Relaxed structures: 4H SiC(11-20) on Cmc21 Si2N2O(110)

1 cell of SiC(11-20) on 2 of Si2N2O(110), with [1-100] along [1-10]; the film is strained by −2.0% and −3.6% in the plane and +1.1% along its normal. The learned potential PET-MAD placed the film on the substrate, for up to three pairs of terminations. DFT then relaxed up to 6 Å on each side of the interface, with the rest of the substrate held and the rest of the film rigid, and the same atoms of each slab alone.

The strained slab of 4H SiC(11-20) alone (48 C and 48 Si atoms), relaxed in r2SCAN+rVV10:
96
Lattice="0 5.2174 0 -9.6977 0 0 0 0 30.24" pbc="T T F"
C -6.581 3.767 6.494
C -1.732 3.783 6.494
C -4.131 0.362 6.575
C -8.98 1.969 6.576
Si -0.006 3.573 6.739
Si -4.855 3.976 6.739
Si -2.419 0.167 6.792
Si -7.267 2.165 6.792
Si -9.582 1.129 8.09
C -6.568 1.136 8.131
Si -4.733 1.202 8.09
C -1.719 1.196 8.131
Si -2.319 2.948 8.057
C -4.158 2.954 8.107
C -9.007 4.595 8.107
Si -7.167 4.602 8.057
C -4.167 0.348 9.68
Si -2.325 0.322 9.696
C -9.016 1.984 9.68
Si -7.174 2.01 9.696
Si -9.598 3.743 9.688
C -6.588 3.772 9.667
Si -4.749 3.806 9.688
C -1.739 3.777 9.667
Si -9.592 1.15 11.235
C -6.58 1.159 11.24
Si -4.742 1.182 11.235
C -1.732 1.173 11.24
C -4.165 2.939 11.231
Si -2.322 2.929 11.227
C -9.014 4.61 11.231
Si -7.171 4.621 11.227
C -4.167 0.324 12.788
Si -2.323 0.313 12.788
C -9.017 2.007 12.788
Si -7.172 2.019 12.787
Si -9.593 3.765 12.787
C -6.584 3.775 12.788
Si -4.744 3.785 12.788
C -1.734 3.775 12.788
Si -9.593 1.156 14.342
C -6.584 1.166 14.342
Si -4.744 1.177 14.342
C -1.734 1.166 14.342
C -4.167 2.932 14.342
Si -2.323 2.922 14.342
C -9.017 4.616 14.342
Si -7.172 4.627 14.342
C -4.167 0.324 15.896
Si -2.323 0.313 15.896
C -9.017 2.007 15.896
Si -7.172 2.019 15.896
Si -9.593 3.765 15.896
C -6.584 3.775 15.896
Si -4.744 3.785 15.896
C -1.734 3.775 15.897
Si -9.593 1.156 17.45
C -6.584 1.166 17.451
Si -4.744 1.177 17.451
C -1.734 1.166 17.451
C -4.167 2.932 17.451
Si -2.323 2.922 17.451
C -9.017 4.616 17.451
Si -7.172 4.627 17.45
C -4.166 0.334 19.004
Si -2.322 0.32 19.01
C -9.015 2 19.003
Si -7.171 2.013 19.009
Si -9.59 3.756 19.003
C -6.582 3.77 18.997
Si -4.742 3.793 19.002
C -1.732 3.781 18.997
Si -9.592 1.132 20.544
Si -4.743 1.201 20.545
Si -2.325 2.932 20.538
Si -7.173 4.619 20.539
C -6.586 1.162 20.568
C -1.737 1.172 20.569
C -4.168 2.961 20.56
C -9.017 4.59 20.561
C -4.155 0.352 22.12
C -9.005 1.979 22.121
Si -9.583 3.726 22.147
C -6.567 3.744 22.107
Si -4.735 3.824 22.145
C -1.717 3.806 22.107
Si -2.32 0.337 22.168
Si -7.169 1.995 22.166
Si -2.423 2.764 23.437
Si -7.272 4.784 23.438
Si -0.017 0.938 23.472
Si -4.865 1.393 23.47
C -6.576 1.153 23.72
C -1.727 1.179 23.721
C -4.133 2.985 23.652
C -8.982 4.563 23.655
